Relaxed structures from a DFT study of these cases:
- a regular C-C bond with added O near the interface of SiO2 on the polar faces of 4H-SiC (model 4)
- a regular C-C bond near the interface of SiO2 on the polar faces of 4H-SiC (model 4)

They can include metastable forms and reference structures, such as a clean host or a free molecule. Learned potentials proposed many of the starting structures, and made any amorphous part.

A periodic cell (C92H8O63Si118, charge +2), relaxed in r2SCAN:
281
Lattice="11.0972 0 0 -0.4268 11.089 0 -0.2095 -0.4619 25.8273" pbc="T T T"
C 8.881 4.121 0.642
C 10.212 9.212 0.552
C 1.643 0.392 0.705
C 9.735 1.124 0.713
C 6.71 1.919 0.686
C 0.757 3.328 0.707
C 7.175 9.96 0.668
C 4.181 10.666 0.737
C 3.764 2.575 0.823
C 5.919 4.711 0.799
C 2.945 5.533 0.773
C -0.048 6.277 0.756
C 8.043 7.033 0.785
C 5.067 7.735 0.822
C 2.185 8.561 0.752
Si 6.31 0.159 1.251
Si 0.347 1.61 1.338
Si 8.446 2.376 1.292
Si 2.469 3.818 1.348
Si 10.587 4.569 1.336
Si 1.672 6.791 1.297
Si 9.765 7.525 1.304
Si 0.795 9.753 1.306
Si 8.918 10.463 1.252
Si 3.342 0.844 1.369
Si 7.626 5.308 1.367
Si 4.638 6.01 1.36
Si 6.765 8.241 1.376
Si 5.438 3.055 1.511
Si 3.84 8.979 1.511
C 6.35 0.128 3.193
C 0.362 1.597 3.231
C 8.47 2.348 3.209
C 10.601 4.557 3.233
C 1.66 6.79 3.214
C 9.763 7.523 3.214
C 0.794 9.724 3.211
C 8.911 10.461 3.179
C 3.354 0.846 3.262
C 5.475 3.058 3.346
C 2.488 3.812 3.251
C 7.622 5.294 3.259
C 4.655 6.016 3.261
C 6.775 8.257 3.262
C 3.809 8.986 3.345
Si 9.751 1.101 3.84
Si -0.053 6.287 3.846
Si 10.184 9.235 3.847
Si 7.204 9.983 3.848
Si 1.643 0.36 3.864
Si 6.782 1.831 3.883
Si 3.76 2.571 3.909
Si 0.782 3.321 3.867
Si 8.904 4.058 3.871
Si 5.926 4.794 3.91
Si 2.932 5.538 3.862
Si 8.063 7.021 3.872
Si 5.088 7.739 3.913
Si 2.077 8.495 3.883
Si 4.231 10.725 3.894
C 9.748 1.104 5.742
C 2.926 5.543 5.75
C -0.061 6.284 5.741
C 10.179 9.243 5.741
C 7.197 9.986 5.748
C 1.642 0.365 5.754
C 6.777 1.838 5.773
C 3.771 2.578 5.783
C 0.782 3.321 5.754
C 8.901 4.057 5.76
C 5.922 4.8 5.785
C 8.052 7.021 5.761
C 5.071 7.755 5.786
C 2.068 8.502 5.764
C 4.221 10.725 5.776
Si 8.054 0.608 6.407
Si 5.069 1.35 6.416
Si 2.063 2.093 6.397
Si 10.179 2.822 6.399
Si 7.204 3.561 6.412
Si 4.208 4.306 6.394
Si 1.217 5.045 6.378
Si 9.332 5.782 6.387
Si 6.348 6.521 6.412
Si 3.356 7.264 6.395
Si 0.361 8.007 6.387
Si 8.475 8.748 6.387
Si 5.499 9.486 6.41
Si 2.506 10.228 6.394
Si 10.605 10.965 6.384
C -0.067 -0.114 8.279
C 8.047 0.612 8.305
C 5.067 1.348 8.309
C 2.064 2.105 8.282
C 10.177 2.824 8.303
C 7.202 3.565 8.309
C 4.209 4.304 8.273
C 1.216 5.048 8.264
C 9.323 5.783 8.279
C 6.331 6.525 8.295
C 3.352 7.266 8.282
C 0.357 8.011 8.281
C 8.467 8.751 8.282
C 5.493 9.489 8.31
C 2.504 10.231 8.284
Si 1.646 0.384 8.899
Si 9.745 1.1 8.946
Si 6.77 1.845 8.95
Si 3.776 2.586 8.904
Si 0.783 3.338 8.924
Si 8.908 4.064 8.943
Si 5.907 4.796 8.919
Si 2.925 5.532 8.89
Si -0.067 6.275 8.894
Si 8.034 7.02 8.901
Si 5.053 7.765 8.929
Si 2.073 8.504 8.901
Si 10.171 9.256 8.903
Si 7.199 9.984 8.947
Si 4.206 10.714 8.947
C 1.654 0.393 10.767
C 6.773 1.845 10.845
C 3.783 2.576 10.773
C 0.785 3.343 10.82
C 8.916 4.066 10.846
C 5.903 4.786 10.8
C 2.932 5.513 10.756
C -0.058 6.27 10.767
C 8.03 7.016 10.769
C 5.05 7.765 10.822
C 2.075 8.495 10.776
C 10.177 9.259 10.781
C 7.202 9.983 10.849
C 9.739 1.093 10.851
C 4.206 10.705 10.852
Si 9.751 7.518 11.345
Si 3.355 0.884 11.447
Si 0.356 1.611 11.423
Si 2.514 3.791 11.431
Si 7.601 5.292 11.432
Si 4.615 6.03 11.414
Si 1.657 6.754 11.37
Si 0.801 9.759 11.372
Si 6.34 0.126 11.502
Si 8.473 2.351 11.506
Si 5.459 3.062 11.454
Si 10.617 4.587 11.512
Si 6.765 8.258 11.451
Si 3.75 8.978 11.498
Si 8.903 10.451 11.536
C 1.695 6.698 13.206
C 9.749 7.511 13.16
C 0.844 9.803 13.211
C 0.343 1.613 13.276
C 2.63 3.672 13.33
C 7.564 5.276 13.307
C 4.598 6.031 13.28
C 6.775 8.248 13.338
C 6.339 0.126 13.397
C 3.394 1.028 13.359
C 8.457 2.363 13.42
C 5.308 3.014 13.362
C 10.646 4.607 13.517
C 3.73 8.974 13.46
C 8.912 10.419 13.556
C 3.801 2.575 13.83
Si 8.099 7.012 13.847
Si 1.66 0.415 13.887
Si 5.816 4.777 13.926
Si 2.935 5.465 13.904
Si 9.772 1.112 14.019
Si 6.731 1.86 14.045
Si 0.859 3.28 13.976
Si 8.86 4.113 14.05
Si 0.006 6.477 13.963
Si 5.088 7.706 13.96
Si 1.903 8.421 13.951
Si 10.354 9.098 13.967
Si 4.183 10.748 14.003
Si 7.131 9.938 14.099
O 3.898 2.605 15.223
C 0.387 8.012 15.172
O 1.472 0.433 15.53
O 5.681 4.928 15.543
O 2.799 5.467 15.525
O 8.432 6.977 15.451
O 10.038 1.231 15.646
H 3.019 2.556 15.625
O 0.919 2.995 15.62
O 5.361 7.513 15.569
O 4.223 10.62 15.631
O 6.949 1.925 15.658
O 8.597 4.353 15.664
O 6.754 9.874 15.716
Si 0.448 1.525 16.206
H 0.391 8.066 16.254
Si 8.452 5.748 16.523
Si 5.61 6.219 16.543
Si 5.428 10.209 16.647
Si 2.891 5.504 17.143
Si 6.723 1.859 17.262
O 7.045 6.039 17.328
O 9.79 5.738 17.408
O 4.299 6.271 17.495
O 6.19 0.381 17.582
O 5.585 2.928 17.631
O 1.438 6.107 17.55
O 0.558 1.457 17.784
O 4.871 9.177 17.782
O 3.189 4.1 17.892
O 8.04 1.984 18.211
Si -0.029 6.213 18.26
O -0.366 7.769 18.586
Si 4.469 3.445 18.67
O 10.49 10.388 19.161
Si 0.231 0.88 19.26
Si 4.575 9.608 19.336
O 3.922 -0.284 19.473
O 3.763 2.264 19.467
O 0.04 5.235 19.567
Si -0.021 8.956 19.631
O 5.34 4.344 19.722
O 10.117 1.794 19.839
Si 8.496 1.975 19.785
O 1.582 9.002 19.76
O 5.956 10.002 20.015
O 1.587 0.945 20.139
Si 3.206 0.964 20.195
O 2.245 6.463 20.245
O 4.03 8.353 20.212
O 7.895 3.388 20.359
Si 2.525 8.018 20.632
O 7.952 0.772 20.743
Si 1.082 5.446 20.77
Si 6.422 3.895 20.858
O 8.256 9.283 20.943
O 10.582 8.487 21.105
Si 7.067 10.354 21.088
O 1.816 4.148 21.414
O 5.808 2.593 21.595
O 8.569 6.751 21.723
O 3.644 1.083 21.764
Si 9.151 8.26 21.796
O 6.54 5.131 21.893
O 0.389 6.163 22.049
O 2.137 8.213 22.213
Si 4.573 2.161 22.515
O 6.553 10.079 22.61
Si 7.487 6.107 22.747
Si 2.457 4.374 22.904
O 3.799 3.513 22.968
Si 1.387 7.018 23.03
O 2.617 5.954 23.314
O 6.637 7.377 23.389
O 9.178 8.556 23.41
Si 6.251 8.945 23.723
O 5.201 1.536 23.89
O 8.238 5.186 23.901
O 4.644 9.026 23.959
O 2.969 -0.34 24.142
O 0.986 1.433 24.107
O 7.656 2.551 24.05
O 10.123 3.266 24.093
O 1.489 3.928 24.099
O -0.023 10.058 24.075
O 0.336 7.464 24.188
Si 10.374 8.674 24.501
Si 8.653 3.74 24.565
Si 1.468 0.006 24.666
Si 0.474 2.852 24.679
Si 6.27 2.276 24.848
Si 3.467 9.631 24.864
O 7.037 9.476 25.055
O 5.744 3.841 25.22
O 2.449 8.335 25.206
H 9.533 0.672 25.44
H 2.77 5.083 25.509
H -0.26 5.799 25.488
H 7.796 6.567 25.521
H 3.622 2.125 25.556
H 4.799 7.28 25.556

A periodic cell (C92H8O63Si118), relaxed in r2SCAN:
281
Lattice="11.0972 0 0 -0.4268 11.089 0 -0.2095 -0.4619 25.8273" pbc="T T T"
C 8.883 4.117 0.646
C 10.212 9.21 0.554
C 1.644 0.39 0.71
C 9.736 1.12 0.717
C 6.711 1.914 0.688
C 0.76 3.326 0.71
C 7.174 9.96 0.683
C 4.178 10.662 0.741
C 3.767 2.571 0.828
C 5.919 4.713 0.81
C 2.944 5.53 0.778
C -0.045 6.275 0.76
C 8.043 7.029 0.789
C 5.069 7.733 0.825
C 2.181 8.558 0.764
Si 6.313 0.149 1.256
Si 0.349 1.604 1.343
Si 8.449 2.369 1.298
Si 10.592 4.565 1.341
Si 1.678 6.784 1.304
Si 9.767 7.516 1.308
Si 0.802 9.744 1.31
Si 8.918 10.455 1.256
Si 3.347 0.839 1.375
Si 2.477 3.814 1.355
Si 7.626 5.301 1.372
Si 4.642 6.003 1.362
Si 6.768 8.235 1.381
Si 5.443 3.054 1.516
Si 3.84 8.968 1.514
C 6.347 0.127 3.196
C 0.362 1.596 3.233
C 8.468 2.347 3.211
C 10.601 4.555 3.236
C 1.661 6.788 3.22
C 9.762 7.521 3.216
C 0.794 9.723 3.215
C 8.909 10.459 3.18
C 3.353 0.844 3.266
C 5.474 3.058 3.349
C 2.489 3.811 3.255
C 7.622 5.292 3.262
C 4.654 6.016 3.265
C 6.773 8.254 3.265
C 3.808 8.984 3.348
Si 9.747 1.102 3.838
Si -0.055 6.289 3.846
Si 10.182 9.236 3.846
Si 7.199 9.984 3.845
Si 1.64 0.36 3.866
Si 6.777 1.831 3.885
Si 3.757 2.572 3.912
Si 0.782 3.322 3.869
Si 8.901 4.06 3.872
Si 5.922 4.797 3.911
Si 2.93 5.54 3.866
Si 8.059 7.023 3.872
Si 5.083 7.741 3.915
Si 2.074 8.496 3.883
Si 4.227 10.725 3.895
C 9.747 1.101 5.737
C -0.06 6.282 5.74
C 10.179 9.241 5.739
C 7.195 9.984 5.745
C 1.643 0.364 5.755
C 6.775 1.836 5.775
C 3.773 2.576 5.787
C 0.784 3.318 5.755
C 8.902 4.055 5.76
C 5.921 4.798 5.786
C 2.928 5.54 5.754
C 8.051 7.018 5.76
C 5.07 7.753 5.789
C 2.069 8.5 5.765
C 4.22 10.723 5.778
Si 8.05 0.608 6.401
Si 5.066 1.351 6.418
Si 2.064 2.093 6.399
Si 10.177 2.822 6.391
Si 7.201 3.562 6.409
Si 4.207 4.305 6.397
Si 1.217 5.045 6.377
Si 9.331 5.783 6.383
Si 6.344 6.522 6.41
Si 3.354 7.262 6.396
Si 0.36 8.007 6.383
Si 8.471 8.75 6.379
Si 5.495 9.486 6.407
Si 2.505 10.226 6.393
Si 10.602 10.965 6.377
C -0.067 -0.117 8.268
C 8.045 0.61 8.299
C 5.067 1.348 8.317
C 2.07 2.102 8.288
C 10.176 2.82 8.294
C 7.201 3.564 8.306
C 4.211 4.3 8.282
C 1.217 5.043 8.264
C 9.325 5.783 8.275
C 6.331 6.523 8.295
C 3.351 7.259 8.285
C 0.358 8.009 8.277
C 8.465 8.752 8.272
C 5.489 9.487 8.31
C 2.505 10.227 8.286
Si 1.645 0.377 8.891
Si 9.746 1.094 8.93
Si 6.775 1.844 8.946
Si 3.784 2.582 8.919
Si 0.782 3.33 8.914
Si 8.911 4.061 8.927
Si 5.913 4.793 8.918
Si 2.927 5.523 8.894
Si -0.061 6.271 8.886
Si 8.037 7.021 8.887
Si 5.052 7.76 8.926
Si 2.075 8.496 8.898
Si 10.171 9.253 8.886
Si 7.198 9.981 8.937
Si 4.205 10.711 8.948
C 1.646 0.386 10.757
C 9.737 1.088 10.832
C 6.777 1.85 10.845
C 3.787 2.576 10.809
C 0.774 3.334 10.807
C 8.916 4.069 10.829
C 5.91 4.788 10.804
C 2.929 5.503 10.767
C -0.055 6.272 10.76
C 8.031 7.026 10.752
C 5.045 7.762 10.822
C 2.074 8.491 10.777
C 10.172 9.258 10.762
C 7.193 9.986 10.841
C 4.199 10.71 10.86
Si 9.756 7.518 11.323
Si 3.338 0.874 11.447
Si 0.35 1.598 11.406
Si 2.495 3.775 11.433
Si 7.619 5.305 11.406
Si 4.619 6.023 11.411
Si 1.663 6.744 11.369
Si 6.764 8.257 11.434
Si 0.794 9.747 11.352
Si 6.342 0.131 11.494
Si 8.491 2.349 11.483
Si 5.478 3.067 11.473
Si 10.615 4.587 11.485
Si 3.75 8.979 11.492
Si 8.9 10.445 11.51
C 9.762 7.521 13.138
C 1.708 6.681 13.216
C 0.81 9.759 13.192
C 0.333 1.591 13.263
C 2.502 3.647 13.33
C 7.633 5.34 13.279
C 4.605 6.019 13.285
C 6.769 8.253 13.327
C 6.336 0.156 13.397
C 3.281 0.961 13.351
C 8.544 2.368 13.4
C 5.627 3.114 13.402
C 10.62 4.629 13.487
C 3.728 8.991 13.465
C 8.902 10.409 13.535
Si 8.124 7.052 13.818
Si 1.593 0.349 13.861
Si 5.938 4.88 13.901
Si 2.935 5.422 13.9
Si 0.002 6.483 13.937
Si 5.073 7.72 13.945
Si 1.896 8.417 13.939
Si 10.331 9.095 13.944
Si 9.784 1.091 13.992
Si 6.876 1.864 14.026
C 3.31 2.425 13.999
Si 0.756 3.294 13.958
Si 8.873 4.142 14.02
Si 4.162 10.783 13.996
Si 7.116 9.948 14.069
O 4.6 2.78 14.388
H 2.861 2.306 14.987
C 0.368 8.014 15.162
O 8.439 7.014 15.434
O 1.44 0.425 15.513
O 5.77 4.985 15.524
O 2.844 5.402 15.529
O 10.011 1.167 15.634
O 0.775 3.019 15.604
O 8.61 4.386 15.644
O 5.342 7.548 15.567
O 4.22 10.678 15.636
O 7.044 1.91 15.654
O 6.747 9.878 15.697
Si 0.412 1.522 16.176
H 0.371 8.063 16.244
Si 8.468 5.782 16.496
Si 5.641 6.26 16.528
Si 5.431 10.227 16.624
Si 2.923 5.495 17.135
Si 6.757 1.857 17.238
O 7.075 6.094 17.33
O 9.809 5.764 17.389
O 1.47 6.115 17.539
O 4.33 6.267 17.488
O 6.226 0.382 17.577
O 5.577 2.91 17.559
O 0.539 1.457 17.761
O 4.872 9.196 17.767
O 3.211 4.108 17.918
O 8.038 2.01 18.235
Si -0.002 6.223 18.234
Si 4.507 3.437 18.642
O -0.334 7.776 18.581
Si 0.245 0.886 19.239
O 10.507 10.392 19.165
Si 4.588 9.614 19.322
O 3.933 -0.281 19.468
O 3.816 2.262 19.462
O 0.064 5.247 19.547
Si -0.006 8.96 19.633
O 5.41 4.321 19.681
O 10.133 1.79 19.843
Si 8.513 1.973 19.799
O 1.595 9.013 19.772
O 5.969 10.005 20.006
O 1.609 0.968 20.106
Si 3.227 0.974 20.185
O 2.266 6.471 20.238
O 4.044 8.361 20.203
O 7.934 3.383 20.4
Si 2.541 8.023 20.634
O 7.968 0.764 20.748
Si 1.098 5.456 20.757
Si 6.449 3.891 20.861
O 8.261 9.273 20.939
O -0.511 8.488 21.1
Si 7.074 10.346 21.09
O 1.824 4.154 21.401
O 5.814 2.597 21.591
O 8.58 6.748 21.728
O 3.653 1.09 21.756
Si 9.159 8.258 21.802
O 6.546 5.139 21.882
O 0.403 6.175 22.033
O 2.153 8.212 22.213
Si 4.582 2.165 22.518
O 6.554 10.071 22.605
Si 7.493 6.106 22.753
Si 2.454 4.371 22.901
O 3.801 3.516 22.953
Si 1.394 7.022 23.034
O 2.619 5.951 23.307
O 6.637 7.377 23.378
O 9.186 8.562 23.409
Si 6.248 8.945 23.735
O 5.209 1.539 23.885
O 8.241 5.177 23.895
O 7.656 2.549 24.049
O 4.64 9.031 23.95
O 2.971 -0.343 24.143
O 0.99 1.429 24.109
O 10.123 3.258 24.093
O 1.48 3.921 24.083
O -0.016 10.056 24.074
O 0.33 7.463 24.175
Si 10.375 8.677 24.516
Si 8.654 3.732 24.58
Si 1.473 0.003 24.68
Si 0.474 2.845 24.691
Si 6.273 2.275 24.861
Si 3.466 9.625 24.876
O 7.04 9.465 25.055
O 5.742 3.836 25.218
O 2.452 8.329 25.201
H 9.533 0.669 25.444
H 2.772 5.078 25.515
H -0.258 5.796 25.493
H 7.794 6.567 25.526
H 3.623 2.121 25.562
H 4.8 7.277 25.56

A periodic cell (C92H8O63Si118, charge -1, net moment 1 μB), relaxed in r2SCAN:
281
Lattice="11.0972 0 0 -0.4268 11.089 0 -0.2095 -0.4619 25.8273" pbc="T T T"
C 8.884 4.117 0.647
C 10.213 9.212 0.555
C 1.645 0.39 0.711
C 9.737 1.12 0.72
C 6.711 1.914 0.688
C 0.761 3.326 0.712
C 7.175 9.961 0.688
C 4.18 10.662 0.742
C 3.768 2.571 0.83
C 5.92 4.713 0.812
C 2.945 5.53 0.778
C -0.045 6.276 0.761
C 8.045 7.029 0.792
C 5.07 7.733 0.827
C 2.182 8.557 0.766
Si 6.314 0.149 1.261
Si 0.35 1.605 1.348
Si 8.45 2.368 1.302
Si 10.593 4.566 1.345
Si 1.679 6.784 1.308
Si 9.769 7.517 1.312
Si 0.804 9.744 1.314
Si 8.919 10.456 1.263
Si 3.348 0.839 1.38
Si 2.478 3.814 1.36
Si 7.627 5.301 1.377
Si 4.643 6.003 1.367
Si 6.769 8.235 1.387
Si 5.444 3.053 1.519
Si 3.841 8.968 1.518
C 6.349 0.126 3.197
C 0.364 1.596 3.235
C 8.471 2.347 3.213
C 10.603 4.555 3.237
C 1.662 6.788 3.22
C 9.765 7.522 3.218
C 0.795 9.723 3.216
C 8.912 10.459 3.184
C 3.354 0.844 3.267
C 2.49 3.811 3.256
C 7.624 5.292 3.264
C 4.655 6.015 3.265
C 6.776 8.254 3.267
C 3.809 8.984 3.349
C 5.476 3.057 3.35
Si 9.75 1.102 3.847
Si 1.642 0.36 3.873
Si 6.78 1.831 3.89
Si 3.758 2.572 3.917
Si 0.783 3.322 3.876
Si 8.904 4.059 3.879
Si 5.924 4.796 3.916
Si 2.931 5.54 3.871
Si -0.053 6.289 3.854
Si 8.062 7.023 3.879
Si 5.084 7.74 3.921
Si 2.075 8.496 3.889
Si 10.184 9.236 3.856
Si 7.202 9.983 3.853
Si 4.228 10.724 3.901
C 9.751 1.101 5.743
C -0.057 6.282 5.744
C 10.183 9.24 5.745
C 7.2 9.983 5.748
C 1.644 0.362 5.757
C 6.78 1.835 5.773
C 3.773 2.576 5.785
C 0.786 3.318 5.757
C 8.905 4.054 5.762
C 5.924 4.796 5.785
C 2.929 5.541 5.754
C 8.056 7.018 5.761
C 5.073 7.752 5.788
C 2.07 8.5 5.766
C 4.221 10.722 5.777
Si 8.054 0.608 6.41
Si 5.07 1.351 6.418
Si 2.064 2.09 6.405
Si 10.181 2.822 6.404
Si 7.204 3.562 6.415
Si 4.207 4.307 6.4
Si 1.219 5.045 6.385
Si 9.335 5.782 6.393
Si 6.348 6.521 6.413
Si 3.355 7.264 6.403
Si 0.363 8.007 6.397
Si 8.477 8.748 6.392
Si 5.499 9.485 6.412
Si 2.505 10.225 6.402
Si 10.606 10.964 6.392
C -0.063 -0.118 8.282
C 8.051 0.609 8.303
C 5.071 1.349 8.303
C 2.067 2.096 8.288
C 10.181 2.82 8.303
C 7.205 3.563 8.306
C 4.21 4.303 8.277
C 1.22 5.043 8.267
C 9.33 5.78 8.28
C 6.336 6.519 8.287
C 3.353 7.263 8.284
C 0.362 8.008 8.286
C 8.473 8.748 8.282
C 5.496 9.486 8.304
C 2.506 10.226 8.288
Si 1.651 0.372 8.915
Si 9.751 1.095 8.949
Si 6.776 1.842 8.948
Si 3.782 2.581 8.907
Si 0.789 3.331 8.929
Si 8.914 4.059 8.941
Si 5.912 4.793 8.919
Si 2.927 5.531 8.903
Si -0.056 6.27 8.903
Si 8.04 7.014 8.899
Si 5.059 7.757 8.925
Si 2.077 8.498 8.921
Si 10.18 9.251 8.915
Si 7.204 9.978 8.945
Si 4.211 10.713 8.944
C 1.654 0.38 10.782
C 9.743 1.091 10.849
C 6.776 1.845 10.839
C 3.784 2.576 10.773
C 0.788 3.337 10.82
C 8.918 4.064 10.837
C 5.904 4.785 10.796
C 2.927 5.518 10.768
C -0.051 6.269 10.769
C 8.031 7.012 10.758
C 5.057 7.757 10.8
C 2.082 8.495 10.79
C 10.186 9.256 10.787
C 7.203 9.981 10.839
C 4.21 10.714 10.832
Si 9.757 7.51 11.336
Si 3.361 0.875 11.441
Si 0.363 1.6 11.426
Si 5.464 3.059 11.446
Si 2.519 3.789 11.429
Si 7.608 5.287 11.419
Si 4.619 6.031 11.406
Si 1.66 6.763 11.41
Si 6.767 8.252 11.435
Si 0.813 9.737 11.419
Si 6.345 0.119 11.489
Si 8.479 2.346 11.496
Si 10.622 4.583 11.508
Si 3.777 8.981 11.495
Si 8.908 10.444 11.532
C 9.739 7.501 13.137
C 0.345 1.606 13.282
C 2.633 3.666 13.33
C 7.567 5.272 13.295
C 4.601 6.036 13.274
C 1.688 6.698 13.252
C 6.784 8.245 13.321
C 0.847 9.785 13.268
C 6.349 0.136 13.387
C 3.399 1.024 13.352
C 8.456 2.363 13.416
C 5.311 3.017 13.358
C 3.796 8.995 13.383
C 10.64 4.597 13.494
C 8.904 10.42 13.535
C 3.792 2.574 13.816
Si 8.096 7.017 13.817
Si 1.664 0.402 13.885
Si 5.812 4.786 13.901
Si 2.927 5.472 13.891
Si 5.081 7.734 13.919
Si 9.766 1.104 13.997
Si 6.726 1.865 14.019
Si 0.847 3.286 13.956
Si 8.861 4.115 14.023
Si -0.021 6.486 13.979
Si 10.328 9.081 13.989
Si 4.191 10.735 13.956
Si 1.916 8.42 14.129
Si 7.133 9.944 14.061
O 3.891 2.599 15.218
C 0.214 7.962 15.203
O 8.369 6.979 15.437
O 1.494 0.47 15.541
O 5.693 4.933 15.528
O 2.816 5.414 15.524
O 5.351 7.53 15.547
O 10.03 1.218 15.638
O 6.942 1.936 15.648
H 3.007 2.539 15.605
O 0.888 3.02 15.615
O 4.231 10.622 15.601
O 8.611 4.357 15.654
O 6.767 9.881 15.699
Si 0.438 1.54 16.176
H 0.289 8.04 16.276
Si 8.437 5.754 16.493
Si 5.611 6.236 16.504
Si 5.43 10.207 16.601
Si 2.898 5.514 17.121
Si 6.712 1.852 17.237
O 7.034 6.038 17.324
O 9.759 5.757 17.42
O 1.441 6.117 17.546
O 4.307 6.276 17.481
O 6.181 0.376 17.564
O 5.584 2.925 17.643
O 0.538 1.478 17.769
O 4.88 9.187 17.768
O 3.185 4.126 17.921
O 8.022 1.972 18.214
Si -0.034 6.223 18.227
O -0.366 7.771 18.604
Si 4.471 3.464 18.666
Si 0.23 0.894 19.235
O 10.49 10.4 19.159
Si 4.576 9.629 19.305
O 3.918 -0.266 19.455
O 3.768 2.289 19.483
O 0.048 5.249 19.549
Si -0.023 8.967 19.629
O 5.347 4.355 19.727
O 10.112 1.795 19.837
Si 8.489 1.968 19.776
O 1.579 9.02 19.766
O 5.943 10.028 20.018
O 1.586 0.962 20.121
Si 3.206 0.979 20.184
O 2.26 6.478 20.238
O 4.03 8.379 20.196
O 7.894 3.38 20.364
Si 2.531 8.033 20.623
Si 1.088 5.465 20.748
O 7.962 0.768 20.753
Si 6.425 3.898 20.858
O 8.237 9.267 20.938
O 10.578 8.519 21.111
Si 7.06 10.352 21.091
O 1.811 4.163 21.4
O 5.802 2.602 21.599
O 8.587 6.752 21.737
O 3.644 1.084 21.757
Si 9.152 8.269 21.804
O 6.555 5.136 21.891
O 0.396 6.186 22.027
O 2.147 8.221 22.206
Si 4.568 2.163 22.519
O 6.553 10.077 22.613
Si 7.5 6.106 22.757
Si 2.44 4.377 22.898
O 3.779 3.51 22.959
Si 1.389 7.032 23.025
O 2.612 5.958 23.301
O 6.641 7.378 23.381
O 9.179 8.576 23.412
Si 6.25 8.946 23.738
O 5.2 1.542 23.887
O 8.249 5.176 23.899
O 7.65 2.55 24.049
O 4.642 9.028 23.953
O 2.971 -0.348 24.144
O 1.009 1.438 24.111
O 10.118 3.24 24.096
O 1.459 3.939 24.081
O -0.022 10.068 24.078
O 0.327 7.474 24.169
Si 10.372 8.686 24.517
Si 8.653 3.727 24.584
Si 1.476 0.006 24.684
Si 0.474 2.847 24.694
Si 6.268 2.275 24.863
Si 3.468 9.623 24.879
O 7.04 9.465 25.059
O 5.74 3.837 25.219
O 2.452 8.328 25.202
H 9.534 0.668 25.447
H 2.773 5.078 25.515
H -0.257 5.798 25.493
H 7.796 6.568 25.529
H 3.623 2.121 25.564
H 4.802 7.277 25.561
